Relaxed surfaces of Ba7Ir2O12 (R32)

Miller indices refer to the conventional cell with roughly a = 10.1 Å, c = 12.6 Å. A slab's termination, or an adsorbate's site, needn't be the most stable one. Unless it was free, the lattice is the bulk crystal's, which may come from another functional.

A (11-20) slab (21 Ba, 6 Ir and 36 O atoms), relaxed in r2SCAN with the first 21 atoms held:
63
Lattice="7.1885 0 0 0.2332 10.2455 0 0 0 29.4356" pbc="T T F"
Ba 6.111 3.384 12.942
Ba 1.31 6.862 12.942
Ba 3.594 0 13.034
O 1.303 1.501 12.984
O 6.119 8.744 12.984
O 1.398 4.207 13.683
O 6.024 6.038 13.683
O 3.701 2.539 13.981
O 3.72 7.707 13.981
Ba 0 0 14.653
Ir 1.844 2.546 14.653
Ir 5.577 7.699 14.653
O 7.109 2.503 15.336
O 0.313 7.743 15.336
O 2.262 0.807 15.638
O 5.16 9.439 15.638
Ba 0.117 5.123 16.012
O 2.341 3.524 16.295
O 5.081 6.721 16.295
Ba 4.606 1.871 16.494
Ba 2.816 8.375 16.494
O 5.915 3.472 7.996
O 1.506 6.774 7.996
Ba 1.273 1.535 8.089
Ba 6.148 8.71 8.089
Ba 3.711 5.123 8.288
O 5.892 0.779 8.762
O 1.531 9.467 8.762
O 3.446 2.607 8.993
O 3.975 7.638 8.993
Ba 0.116 5.123 9.398
Ir 5.413 2.529 9.576
Ir 2.009 7.716 9.576
O 0.214 2.604 10.209
O 7.207 7.642 10.209
O 5.067 4.381 10.518
O 2.354 5.864 10.518
Ba 0 0 11.051
O 4.952 1.641 11.252
O 2.47 8.604 11.252
Ba 2.686 3.284 11.462
Ba 4.736 6.962 11.463
Ba 1.189 1.746 17.949
Ba 6.232 8.5 17.949
O 6.104 3.631 18.116
Ba 3.711 5.123 18.076
O 1.317 6.614 18.116
O 5.958 0.877 18.709
O 1.464 9.368 18.709
O 3.648 2.572 18.99
O 3.773 7.673 18.99
Ir 5.543 2.567 19.692
Ir 1.878 7.678 19.692
Ba 0.117 5.123 20.01
O 0.377 2.538 20.359
O 7.045 7.707 20.359
O 4.971 4.387 20.596
O 2.451 5.858 20.596
Ba 0 0 20.96
O 5.047 1.658 21.258
Ba 2.925 3.176 21.311
Ba 4.496 7.069 21.311
O 2.375 8.587 21.258

A (11-23) slab (28 Ba, 8 Ir and 48 O atoms, net moment 0.3 μB), relaxed in r2SCAN with the first 30 atoms held:
84
Lattice="7.1885 0 0 -0.1166 15.9688 0 0 0 28.6188" pbc="T T F"
O -0.037 7.869 12.105
O 2.028 13.511 12.108
O 1.07 10.775 12.301
Ir 5.228 7.235 12.365
O 2.107 3.712 12.558
O 3.371 6.596 12.574
O 1.164 1.018 12.749
O 4.731 9.104 12.765
Ba 6.955 12.837 13.188
O 4.694 14.029 13.636
Ba 0.961 5.883 13.707
Ba 3.361 11.304 13.707
Ba 5.878 0.58 13.767
O 6.876 3.131 13.833
Ir 1.611 2.47 14.011
Ba 4.373 4.43 14.06
O 3.468 1.836 14.234
O 5.674 6.849 14.25
Ba 6.955 9.35 14.369
Ba 2.349 15.181 14.369
O 5.652 11.738 15.146
O 2.028 3.961 15.342
O 7.035 14.287 15.339
O 1.07 1.224 15.536
Ir 5.111 13.654 15.6
O 1.991 10.13 15.793
O 3.254 13.015 15.808
O 1.048 7.437 15.984
O 4.615 15.523 15.999
Ba 6.955 3.287 16.423
Ba 2.235 2.232 8.139
Ba 0.062 12.97 8.145
O 5.834 15.065 8.697
O 4.822 2.602 8.9
O 0.102 1.362 9.007
Ir 5.384 0.867 9.249
O 2.098 13.341 9.335
O 1.329 4.087 9.384
Ba 7.049 6.192 9.351
O 1.942 7.028 9.438
O 3.473 0.337 9.459
O 1.03 10.783 9.504
Ba 3.383 5.18 10.307
O 4.933 7.623 10.493
Ba 1.029 15.533 10.53
O 6.837 12.8 10.595
Ba 4.32 13.988 10.637
Ba 5.962 10.051 10.698
Ir 1.616 12.058 10.779
O 3.493 11.409 10.941
O 5.737 0.401 11.077
Ba 7.061 3.031 11.132
Ba 2.421 8.763 11.058
O 5.809 5.407 11.849
Ba 3.344 1.88 16.866
O 4.656 4.391 16.951
Ba 0.907 12.257 17.052
Ir 1.607 8.916 17.24
Ba 5.942 6.984 17.298
O 6.919 9.641 17.279
Ba 4.468 10.709 17.258
O 3.501 8.176 17.384
O 5.578 13.295 17.497
Ba 6.723 15.817 17.506
Ba 2.342 5.661 17.639
O 5.616 2.07 18.353
O 2.152 10.391 18.508
O 6.934 4.69 18.588
O 1.164 7.869 18.827
Ir 4.989 4.047 18.909
O 3.066 3.364 19.087
O 4.419 5.899 19.283
O 1.638 0.602 19.531
Ba 3.579 8.338 19.909
O 5.075 10.392 19.889
Ba 4.98 13.077 20.016
Ba 0.682 2.927 20.144
Ba 0.241 10.131 20.084
O 6.353 15.331 20.133
O 0.505 12.946 20.226
Ir 1.033 14.774 20.152
Ba 4.209 1.024 20.305
O 2.869 14.475 20.415
O 5.367 3.466 20.652

A (01-12) slab (21 Ba, 6 Ir and 36 O atoms, net moment 0.7 μB), relaxed in r2SCAN with the first 30 atoms held:
63
Lattice="7.1885 0 0 0 10.0832 0 0 0 31.8628" pbc="T T F"
Ba 4.373 1.841 12.654
Ba 0.961 3.33 12.785
O 4.731 6.684 12.926
O 1.07 8.414 13.023
O 5.674 4.072 13.609
O 2.028 0.985 13.717
Ba 6.955 0 14.524
Ba 6.955 6.401 14.524
Ba 3.361 8.464 14.524
O 4.694 0.985 15.331
O 1.048 4.072 15.44
O 5.652 8.414 16.026
O 1.991 6.684 16.123
Ba 5.761 3.33 16.263
Ba 2.349 1.841 16.395
O 7.035 0.684 17.027
Ir 5.111 0 17.07
O 3.351 4.369 17.108
Ir 1.494 5.042 17.101
O 6.759 5.725 17.144
O 3.254 9.411 17.063
Ba 4.256 6.883 17.776
Ba 0.844 8.372 17.908
O 4.615 1.642 18.048
O 0.953 3.373 18.145
O 5.558 9.113 18.731
O 1.912 6.027 18.84
Ba 6.839 1.36 19.647
Ba 3.244 3.423 19.647
Ba 6.839 5.042 19.647
O 1.146 3.539 8.615
Ba 6.95 5.345 9.209
Ba 0.134 1.513 9.576
Ba 3.412 3.494 9.59
O 4.695 5.971 10.2
O 1.139 9.12 10.362
O 5.849 3.443 10.74
O 2.258 1.633 10.939
Ba 5.952 8.297 11.329
Ba 2.488 6.889 11.408
O 7.188 5.762 11.722
Ir 5.227 5.019 11.924
O 6.906 0.748 12.044
O 3.292 4.325 11.991
O 3.557 9.388 11.96
Ir 1.666 10.075 11.968
O 4.557 5.904 20.524
O 0.856 8.802 20.795
O 1.927 1.675 21.122
O 5.579 3.308 21.105
Ba 5.562 8.303 21.593
Ba 2.286 6.73 21.729
O 3.278 9.348 21.914
Ir 1.465 0.049 22.037
O 6.885 5.586 22.142
O 6.702 0.667 22.217
O 3.17 4.196 22.24
Ir 5.008 4.907 22.281
Ba 4.301 1.617 22.875
Ba 0.654 3.144 23.092
O 4.466 6.445 23.164
O 1.856 0.863 23.666
O 5.448 3.839 23.756

A (01-12) slab (21 Ba, 6 Ir and 36 O atoms), relaxed in r2SCAN:
63
Lattice="7.1885 0 0 0 10.0832 0 0 0 31.2856" pbc="T T F"
O 3.375 3.067 7.812
Ba 1.077 3.954 8.776
Ir 4.53 4.164 8.817
O 3.186 5.509 8.837
Ba 3.521 0.877 8.983
O 5.783 2.718 9.055
O 1.786 8.847 9.649
O 5.727 5.324 9.806
Ba 7.025 0.39 10.035
O 1.654 1.917 9.999
Ba 3.768 7.489 10.225
Ba 0.273 6.947 10.723
O 4.762 1.083 11.393
O 1.231 4.468 11.515
O 5.829 8.689 11.937
Ba 5.907 3.54 12.015
O 2.401 6.879 12.234
Ba 2.426 2.045 12.406
O 7.164 0.841 12.788
Ir 5.296 0.187 13.032
O 3.634 4.53 13.123
Ir 1.77 5.243 13.152
O 7.061 6.098 13.213
O 3.532 9.604 13.265
Ba 4.557 7.073 13.817
Ba 1.113 8.624 13.831
O 4.91 1.809 14.02
O 1.156 3.547 14.187
O 5.871 9.345 14.675
O 2.183 6.165 14.863
Ba 7.072 1.576 15.639
Ba 3.477 3.588 15.639
Ba 7.072 5.233 15.639
O 4.772 6.165 16.415
O 1.083 9.345 16.603
O 5.799 3.547 17.091
O 2.045 1.809 17.258
Ba 5.842 8.624 17.447
Ba 2.398 7.073 17.461
O 3.423 9.604 18.013
Ir 5.185 5.243 18.126
O 7.082 6.099 18.065
Ir 1.659 0.187 18.246
O 3.321 4.53 18.155
O 6.98 0.841 18.49
Ba 4.529 2.045 18.872
O 4.554 6.879 19.044
Ba 1.048 3.54 19.263
O 1.126 8.689 19.341
O 5.724 4.468 19.762
O 2.193 1.083 19.885
Ba 6.681 6.947 20.555
Ba 3.187 7.49 21.053
Ba 7.118 0.39 21.243
O 5.301 1.917 21.279
O 1.228 5.324 21.472
O 5.169 8.847 21.628
O 1.172 2.719 22.222
Ba 3.435 0.878 22.295
O 3.769 5.509 22.441
Ba 5.879 3.954 22.502
Ir 2.425 4.164 22.46
O 3.58 3.068 23.466

A (10-14) slab (28 Ba, 8 Ir and 48 O atoms), relaxed in r2SCAN with the first 32 atoms held:
84
Lattice="10.0832 0 0 0 12.3833 0 0 0 28.56" pbc="T T F"
O 1.669 4.819 12.146
Ba 3.201 11.479 12.112
Ba 6.753 5.076 12.189
O 8.441 11.053 12.256
O 9.098 3.706 12.549
O 0.97 9.958 12.652
Ba 1.619 2.29 13.198
Ir 0 5.379 13.18
Ba 5.042 8.481 13.198
Ba 8.724 8.481 13.198
Ir 0 11.583 13.216
O 0.97 7.004 13.744
O 9.098 0.873 13.847
O 8.441 5.909 14.14
Ba 6.753 11.886 14.208
Ba 3.201 5.483 14.284
O 1.669 12.144 14.251
O 4.358 10.596 14.538
O 0.672 4.33 14.713
O 5.714 4.422 14.658
O 9.4 10.539 14.832
Ba 8.242 3.269 15.086
O 6.71 8.992 15.119
O 3.399 2.843 15.23
Ba 1.711 9.249 15.163
O 4.056 7.879 15.523
O 6.012 1.748 15.626
Ba 0 0.271 16.172
Ba 3.682 0.271 16.172
Ir 5.042 3.373 16.19
Ba 6.661 6.462 16.172
Ir 5.042 9.552 16.154
Ba 7.098 3.023 8.265
O 8.489 5.015 8.456
O 5.579 8.315 8.71
O 4.256 2.266 8.755
Ba 7.936 7.163 9.118
O 6.51 0.674 9.267
Ba 1.635 0.833 9.309
O 9.552 2.11 9.279
O 3.265 6.805 9.427
O 3.983 12.052 9.66
O 5.816 5.799 9.757
Ba 0.165 4.346 9.916
Ba 6.083 10.58 9.902
Ir 4.946 1.255 10.225
Ir 4.875 7.42 10.197
Ba 3.755 4.316 10.311
O 5.957 2.856 10.796
O 4.026 9.074 10.905
O 3.304 1.793 11.211
O 6.566 7.977 11.214
Ba 8.257 1.287 11.337
Ba 1.72 7.664 11.34
O 9.396 6.379 11.493
O 0.726 0.185 11.651
O 5.601 0.191 11.769
O 4.262 6.449 11.913
O 5.955 11.236 16.75
O 4.109 5.076 16.96
Ba 1.726 3.61 17.141
O 3.389 10.063 17.164
O 6.707 3.979 17.353
Ba 8.031 9.72 17.379
O 9.335 2.364 17.467
O 0.33 9.051 17.486
O 5.745 8.538 17.645
O 8.776 6.786 17.752
Ba 6.834 1.05 18.028
Ba 3.532 7.43 18.018
O 1.637 0.794 18.101
O 4.351 2.292 18.1
Ir 0.37 7.374 18.437
O 9.099 11.926 18.471
O 1.012 5.627 18.748
Ir 9.987 1.262 19.134
Ba 5.08 4.313 19.062
Ba 8.932 4.362 19.15
Ba 1.425 10.614 19.134
O 1.69 8.106 19.587
O 0.92 2.922 19.68
O 8.409 1.872 19.953
Ba 2.781 1.6 20.263
O 0.793 0.283 20.575

A (10-11) slab (28 Ba, 8 Ir and 48 O atoms), relaxed in r2SCAN:
84
Lattice="10.0832 0 0 0 10.2481 0 0 0 30.2715" pbc="T T F"
O 5.92 2.693 8.001
Ba 6.527 5.409 8.03
Ba 2.926 7.403 8.906
Ba 8.095 1.832 9.046
O 5.332 7.158 9.002
O 8.505 6.797 9.141
O 4.141 4.422 9.195
O 3.525 1.768 9.385
O 8.993 9.592 9.413
Ir 5.06 2.793 9.682
Ir 9.927 7.833 9.838
O 6.719 3.901 10.231
O 0.951 6.121 10.166
O 6.062 1.173 10.298
Ba 6.747 8.679 10.439
O 1.592 8.8 10.425
Ba 1.872 3.637 10.461
O 9.48 2.779 11.265
Ba 5.027 5.597 11.386
Ba 0.154 0.294 11.452
Ba 8.738 5.348 11.537
O 4.405 3.048 11.605
O 4.241 8.014 11.642
Ba 3.719 0.328 11.67
O 9.457 8.066 11.777
Ba 6.756 2.1 12.74
Ba 1.749 7.209 12.707
O 1.759 1.877 12.795
O 1.004 4.522 12.827
O 6.676 6.998 12.779
O 5.965 9.772 12.937
Ir 0.058 2.919 13.296
Ir 5.011 8.074 13.433
O 9.21 1.223 13.684
O 8.459 3.884 13.788
O 4.069 6.264 13.812
O 3.356 9.079 13.973
Ba 8.233 8.768 14.118
Ba 3.276 3.65 14.194
O 5.743 2.946 15.087
Ba 6.674 5.512 15.093
O 0.673 8.113 15.06
Ba 1.632 0.432 15.178
O 0.702 2.998 15.184
O 5.715 8.078 15.212
Ba 8.317 2.294 16.078
Ba 3.191 7.424 16.154
O 8.397 7.112 16.299
O 3.417 2.06 16.484
O 9.111 9.928 16.46
O 4.168 4.721 16.587
Ir 10.053 8.118 16.838
Ir 5.1 3.024 16.975
O 0.923 6.419 17.335
O 6.046 1.421 17.444
Ba 1.714 3.844 17.531
O 6.801 4.066 17.476
O 1.634 9.193 17.491
Ba 6.791 8.982 17.564
O 4.415 8.125 18.494
Ba 8.761 5.615 18.602
O 9.282 8.177 18.63
Ba 3.697 0.595 18.734
O 9.446 2.895 18.667
Ba 5.196 5.649 18.82
Ba 10.069 0.346 18.885
O 4.438 3.164 19.006
Ba 6.914 2.306 19.81
O 6.634 7.392 19.847
Ba 1.705 7.512 19.833
O 1.678 2.042 20.04
O 1.02 4.77 19.974
O 5.992 10.07 20.105
Ir 4.885 8.358 20.434
Ir 0.019 3.15 20.59
O 8.567 4.174 20.887
O 3.952 6.599 20.859
O 9.183 1.52 21.076
O 3.462 9.395 21.129
Ba 3.053 4.11 21.225
O 0.29 9.031 21.271
Ba 7.967 8.789 21.367
Ba 1.485 0.533 22.241
O 0.879 3.249 22.27

A (0001) slab (21 Ba, 6 Ir and 36 O atoms, net moment 1.9 μB), relaxed in r2SCAN with the first 21 atoms held:
63
Lattice="10.0832 0 0 -5.0416 8.7323 0 0 0 27.5441" pbc="T T F"
O 0.684 4.289 12.117
O -1.669 5.996 12.117
O 0.985 7.18 12.117
Ba 3.423 0 12.245
Ba -1.711 2.964 12.245
Ba 3.33 5.768 12.245
O 6.027 1.553 12.374
O 3.373 2.737 12.374
O 5.725 4.443 12.374
Ir 0 5.822 13.281
O 1.642 0.172 14.344
O 9.113 1.336 14.344
O 4.369 7.224 14.344
Ba 1.36 2.911 14.354
Ba 5.042 2.911 14.354
O -0.97 4.485 14.364
O 1.642 5.65 14.364
Ba -3.201 6.1 14.354
O -0.672 7.33 14.364
Ba 1.841 8.454 14.354
Ir 0 0 15.427
Ba -0.873 3.087 7.708
Ba 2.805 6.432 7.708
Ba -1.931 7.945 7.708
O 8.557 0.381 7.899
O 1.093 1.132 7.899
O 5.475 7.22 7.899
O 1.254 4.359 8.328
O -1.894 5.467 8.328
O 0.64 7.639 8.328
Ir 0 0 8.981
Ba 6.882 0.412 9.95
Ba 1.957 2.566 9.95
Ba 0 5.822 9.893
Ba 6.285 5.754 9.95
O -0.545 1.579 10.081
O 3.947 7.471 10.081
O -3.402 8.415 10.081
O 4.389 1.449 10.196
O 6.633 3.077 10.196
O 4.102 4.206 10.196
Ir 5.042 2.911 11.198
O 5.728 1.311 16.279
O 3.313 3.117 16.279
O 6.084 4.305 16.279
Ba 3.287 0.057 16.409
Ba 8.39 2.818 16.409
Ba 3.447 5.857 16.409
O 0.721 1.497 16.721
O -4.105 7.359 16.721
O 3.385 8.608 16.721
Ir 5.042 2.911 17.382
Ba 0 0 18.458
O 4.049 1.553 18.497
O 6.714 2.73 18.497
O -0.533 4.077 18.545
O 4.362 4.45 18.497
Ir 0 5.822 18.522
O 1.778 6.233 18.545
O -1.245 7.155 18.545
Ba 6.207 0.277 18.613
Ba 2.178 3.218 18.613
Ba 6.739 5.237 18.613

A (10-11) slab (14 Ba, 4 Ir and 24 O atoms), relaxed in r2SCAN with the first 15 atoms held:
42
Lattice="7.1885 0 0 -0.1166 7.1875 0 0 0 29.1555" pbc="T T F"
Ir 1.494 5.602 12.147
O 3.351 5.136 12.631
O 2.028 0.346 12.664
Ba 5.761 3.805 12.779
O 4.694 1.496 13.796
Ba 6.955 0.229 13.933
Ba 2.349 2.854 13.933
O 0.953 5.176 14.069
Ba 3.244 6.281 15.087
O 7.035 2.493 15.201
O 4.615 3.893 15.234
Ir 5.111 2.044 15.719
O 5.652 0.129 16.175
O 3.254 1.567 16.192
Ba 6.839 4.834 16.557
Ba 3.457 6.004 8.116
O 6.807 2.435 8.175
O 4.575 3.933 8.597
O 3.321 1.43 8.741
Ir 5.088 2.041 8.816
O 5.632 0.008 8.979
Ba 6.862 4.875 9.348
Ba 0.958 1.317 10.123
O 2.028 6.093 10.259
O 5.721 2.414 10.597
Ba 4.395 0.129 11.393
O 1.056 3.804 11.65
O 6.737 6.13 11.684
O 5.56 2.59 17.548
Ba 0.79 1.399 17.565
O 1.863 6.183 17.557
Ba 4.301 0.284 18.606
O 1.025 3.774 18.754
O 6.647 6.345 19.008
Ir 1.408 5.693 19.363
Ba 5.712 3.925 19.757
O 3.296 5.112 19.766
O 1.788 0.482 19.971
O 4.978 1.754 20.745
Ba 2.456 2.931 20.764
O 0.782 5.095 21.097
Ba 6.824 0.178 21.351

A (01-15) slab (35 Ba, 10 Ir and 60 O atoms, net moment 3.2 μB), relaxed in r2SCAN with the first 40 atoms held:
105
Lattice="10.0832 0 0 5.0416 15.1525 0 0 0 27.6629" pbc="T T F"
O 9.411 2.625 11.642
Ba 8.464 10.148 11.647
O 4.369 2.518 11.652
Ba 6.883 1.441 11.975
O 11.069 8.621 11.956
O 1.642 1.011 12.11
Ir 5.042 4.268 12.273
O 8.414 7.484 12.286
O 14.155 15.045 12.434
Ba 3.33 7.301 12.472
O 10.767 5.844 12.761
Ba 6.401 13.53 12.862
Ba 10.083 13.53 12.862
O 5.725 6.064 12.964
Ba 8.372 4.607 13.252
O 4.072 12.015 13.291
O 3.373 4.425 13.439
Ir 10.083 7.64 13.452
O 6.684 10.897 13.615
Ba 11.924 10.468 13.75
O 6.027 3.287 13.769
Ba 3.423 1.76 14.077
O 4.369 9.283 14.082
O 9.411 9.39 14.072
O 6.027 0.233 14.386
Ba 6.883 8.206 14.405
O 11.725 7.777 14.54
Ir 5.042 11.033 14.703
O 8.414 14.249 14.716
O 9.113 6.658 14.864
Ba 13.414 14.066 14.902
O 10.767 12.61 15.191
Ba 5.042 5.143 15.293
Ba 11.443 5.143 15.293
O 5.725 12.829 15.394
O 9.113 3.628 15.721
Ba 8.372 11.373 15.683
O 13.456 11.19 15.869
Ir 10.083 14.405 15.882
O 1.642 2.51 16.045
O 11.817 7.929 7.94
Ba 11.998 10.315 8.082
Ba 6.34 0.088 8.345
Ba 4.899 14.451 8.297
O 9.226 13.772 8.424
Ba 3.209 6.194 8.454
Ba 7.472 11.706 8.454
O 11.884 12.949 8.7
O 8.217 5.826 8.874
O 4.981 11.643 8.948
Ba 9.102 3.674 9.109
O 9.703 10.955 9.117
O 11.276 5.075 9.351
O 0.885 1.558 9.466
O 6.767 9.535 9.614
O 8.413 0.66 9.702
Ba 10.09 7.29 9.65
Ir 4.862 9.83 9.719
Ir 10.162 12.75 9.825
O 4.482 8.018 10.033
Ba 3.148 0.445 10.185
O 13.223 10.235 10.294
O 5.776 14.187 10.389
Ba 6.602 6.67 10.452
O 10.677 14.615 10.61
O 4.113 5.21 10.897
Ba 13.465 12.723 10.874
O 8.422 12.768 10.88
Ir 10.055 0.851 11.034
O 6.652 4.053 11.248
O 11.01 11.853 11.299
Ba 1.807 3.798 11.394
O 5.95 10.072 16.177
Ba 6.833 2.034 16.276
Ba 3.412 8.531 16.417
O 9.418 0.904 16.48
O 4.321 0.999 16.549
Ba 6.851 14.954 16.71
O 5.903 6.947 16.918
O 11.654 14.593 16.904
Ir 10.08 2.64 17.13
O 3.264 5.772 17.078
O 9.133 13.424 17.333
O 5.578 4.212 17.636
Ba 11.594 12.016 17.634
O 11.325 9.256 17.739
O 10.718 4.378 17.841
Ba 8.163 5.281 17.795
Ba 5.143 11.852 17.983
O 8.517 2.699 18.24
Ba 3.211 2.963 18.154
Ir 4.834 5.913 18.375
O 0.973 1.707 18.504
Ir 9.671 9.225 18.49
Ba 6.505 8.565 18.748
O 8.489 10.668 18.661
O 4.068 7.656 18.881
O 13.366 12.992 18.905
O 9.123 7.572 19.04
O 6.386 13.749 18.994
Ba 9.1 0.135 19.176
Ba 11.801 6.482 19.153
O 6.324 6.161 19.474
O 3.728 5.015 19.633
Ba 8.495 13.081 19.624

A (01-15) slab (35 Ba, 10 Ir and 60 O atoms, net moment 3 μB), relaxed in r2SCAN with the first 40 atoms held:
105
Lattice="10.0832 0 0 5.0416 15.1525 0 0 0 27.6629" pbc="T T F"
O 9.411 2.625 11.642
Ba 8.464 10.148 11.647
O 4.369 2.518 11.652
Ba 6.883 1.441 11.975
O 11.069 8.621 11.956
O 1.642 1.011 12.11
Ir 5.042 4.268 12.273
O 8.414 7.484 12.286
O 14.155 15.045 12.434
Ba 3.33 7.301 12.472
O 10.767 5.844 12.761
Ba 6.401 13.53 12.862
Ba 10.083 13.53 12.862
O 5.725 6.064 12.964
Ba 8.372 4.607 13.252
O 4.072 12.015 13.291
O 3.373 4.425 13.439
Ir 10.083 7.64 13.452
O 6.684 10.897 13.615
Ba 11.924 10.468 13.75
O 6.027 3.287 13.769
Ba 3.423 1.76 14.077
O 4.369 9.283 14.082
O 9.411 9.39 14.072
O 6.027 0.233 14.386
Ba 6.883 8.206 14.405
O 11.725 7.777 14.54
Ir 5.042 11.033 14.703
O 8.414 14.249 14.716
O 9.113 6.658 14.864
Ba 13.414 14.066 14.902
O 10.767 12.61 15.191
Ba 5.042 5.143 15.293
Ba 11.443 5.143 15.293
O 5.725 12.829 15.394
O 9.113 3.628 15.721
Ba 8.372 11.373 15.683
O 13.456 11.19 15.869
Ir 10.083 14.405 15.882
O 1.642 2.51 16.045
O 11.818 7.922 7.946
Ba 11.991 10.313 8.088
Ba 6.334 0.075 8.34
Ba 4.894 14.445 8.297
Ba 3.21 6.19 8.45
O 9.222 13.774 8.422
Ba 7.479 11.711 8.46
O 11.888 12.942 8.7
O 8.218 5.822 8.882
O 4.982 11.64 8.952
Ba 9.108 3.669 9.101
O 9.703 10.946 9.124
O 11.28 5.067 9.349
O 0.884 1.556 9.465
O 6.764 9.531 9.618
O 8.412 0.659 9.703
Ba 10.095 7.283 9.662
Ir 4.86 9.831 9.723
Ir 10.161 12.747 9.829
O 4.479 8.018 10.034
Ba 3.145 0.432 10.18
O 13.224 10.236 10.3
O 5.772 14.186 10.391
Ba 6.606 6.678 10.451
O 10.678 14.616 10.612
O 4.115 5.209 10.899
Ba 13.452 12.727 10.872
O 8.419 12.77 10.887
Ir 10.054 0.85 11.033
O 6.647 4.058 11.249
O 11.006 11.846 11.314
Ba 1.803 3.795 11.395
O 5.949 10.083 16.179
Ba 6.835 2.034 16.28
Ba 3.413 8.521 16.421
O 9.418 0.899 16.482
O 4.32 0.996 16.548
Ba 6.851 14.957 16.711
O 5.904 6.957 16.911
O 11.655 14.591 16.908
Ir 10.082 2.641 17.131
O 3.263 5.776 17.073
O 9.135 13.42 17.336
O 5.582 4.202 17.626
Ba 11.594 12.025 17.634
O 10.72 4.379 17.844
Ba 8.164 5.279 17.783
O 11.358 9.256 17.816
Ba 5.142 11.849 18.001
O 8.518 2.699 18.241
Ba 3.214 2.96 18.154
Ir 4.835 5.909 18.366
O 0.976 1.704 18.505
Ir 9.682 9.234 18.504
O 8.484 10.658 18.661
Ba 6.489 8.554 18.768
O 4.065 7.654 18.887
O 13.366 12.993 18.904
O 9.108 7.586 19.033
O 6.389 13.743 18.998
Ba 9.096 0.146 19.169
Ba 11.808 6.469 19.162
O 6.328 6.154 19.464
O 3.726 5.008 19.628
Ba 8.497 13.09 19.625

A (13-41) slab (35 Ba, 10 Ir and 60 O atoms, net moment 2 μB), relaxed in r2SCAN with the first 37 atoms held:
105
Lattice="10.2481 0 0 4.7969 15.2317 0 0 0 27.5475" pbc="T T F"
O 9.035 14.325 11.65
Ba 3.359 1.655 11.763
O 8.717 1.749 11.841
Ba 10.085 8 11.9
O 4.102 10.24 12.289
Ir 7.384 13.547 12.405
O 6.01 1.549 12.511
Ba 10.166 3.927 12.657
O 11.632 10.039 12.915
Ba 0 0 12.996
Ba 6.772 10.317 13.223
O 5.655 12.789 13.183
O 11.615 6.137 13.38
Ba 6.726 6.259 13.378
O 2.459 3.567 13.535
Ir 7.661 1.685 13.587
O 7.626 3.66 13.567
O 12.545 14.877 13.596
O 7.297 15.134 13.686
O 8.373 12.556 13.797
Ba 13.234 12.146 13.864
O 4.074 5.874 14.028
Ba 3.195 8.437 14.142
O 8.554 8.531 14.22
Ba 9.921 14.782 14.279
O 9.39 1.79 14.668
Ir 2.424 5.096 14.783
O 5.847 8.331 14.89
Ba 10.003 10.708 15.036
O 6.672 1.589 15.293
Ba 10.085 6.782 15.375
Ba 1.811 1.867 15.602
O 10.943 4.339 15.562
O 11.452 12.919 15.759
Ba 6.562 13.041 15.756
O 12.543 10.348 15.913
O 7.462 10.441 15.946
O 4.39 3.515 7.474
Ba 5.589 1.16 7.567
Ba 5.471 5.767 7.826
Ba 12.19 12.321 8.444
O 10.381 14.015 8.475
O 6.809 7.834 8.63
O 6.714 11.731 8.583
O 3.024 5.453 8.814
Ba 11.786 7.865 8.757
Ir 3.121 3.505 8.886
O 7.666 5.228 8.911
O 3.383 1.617 9.049
O 7.265 1.679 9.141
Ba 7.966 13.873 9.122
Ba 8.311 10.081 9.278
O 13.39 10.098 9.271
O 13.726 14.13 9.293
Ba 9.7 1.158 9.371
O 9.404 7.408 9.424
Ir 7.683 6.755 10.012
O 10.871 9.929 10.116
Ba 5.007 8.703 10.294
Ba 4.958 12.321 10.315
O 1.887 3.462 10.361
O 5.809 6.146 10.655
Ba 6.913 3.508 10.805
Ba 11.56 14.765 10.846
O 6.361 14.695 11.049
O 12.757 8.109 11.125
Ir 12.546 10.145 11.146
O 12.497 12.028 11.118
O 7.479 8.347 11.241
O 7.481 12.051 11.253
O 8.546 5.74 11.487
Ba 3.209 5.546 11.573
O 2.362 6.676 15.941
O 7.553 6.35 16.024
Ir 7.463 8.451 15.954
Ba 8.407 3.77 16.052
O 3.446 4.08 16.168
O 14.154 12.556 16.413
Ba 13.18 15.113 16.469
O 8.372 15.109 16.709
Ba 4.844 6.429 16.862
O 9.137 8.643 16.945
Ir 12.445 11.821 17.149
Ba 4.905 2.333 17.183
O 5.633 15.025 17.254
O 6.59 8.416 17.731
O 10.669 11.295 17.818
O 2.464 1.848 18.141
Ba 12.018 8.366 18.15
O 10.273 6.287 18.198
O 6.865 3.946 18.325
O 7.306 12.979 18.313
O 12.498 13.395 18.328
Ba 1.789 4.622 18.368
Ba 8.056 10.493 18.353
Ir 7.266 15.185 18.357
O 13.359 10.866 18.477
Ba 10.031 13.724 18.546
O 6.833 1.021 18.644
Ba 8.04 6.495 18.695
O 3.256 6.557 18.722
Ba 4.711 12.904 18.927
Ir 7.767 2.512 19.08
O 9.223 2.761 19.976
O 7.812 14.931 20.009
